Relaxed surfaces of TiCuNi2 (I4/mmm)

Miller indices refer to the conventional cell with roughly a = 3.6 Å, c = 7.4 Å. A slab's termination, or an adsorbate's site, needn't be the most stable one. Unless it was free, the lattice is the bulk crystal's, which may come from another functional.

A (001) slab (4 Cu, 8 Ni and 4 Ti atoms), relaxed in r2SCAN with the first 8 atoms held:
16
Lattice="3.6568 0 0 0 3.6568 0 0 0 27.0182" pbc="T T F"
Ni 1.828 0 10.869
Ni 0 1.828 10.869
Ti 0 0 12.629
Cu 1.828 1.828 12.629
Ni 1.828 0 14.389
Ni 0 1.828 14.389
Cu 0 0 16.149
Ti 1.828 1.828 16.149
Ni 1.828 0 7.448
Ni 0 1.828 7.448
Cu 0 0 9.085
Ti 1.828 1.828 9.084
Ni 1.828 0 17.936
Ni 0 1.828 17.936
Cu 1.828 1.828 19.584
Ti 0 0 19.689
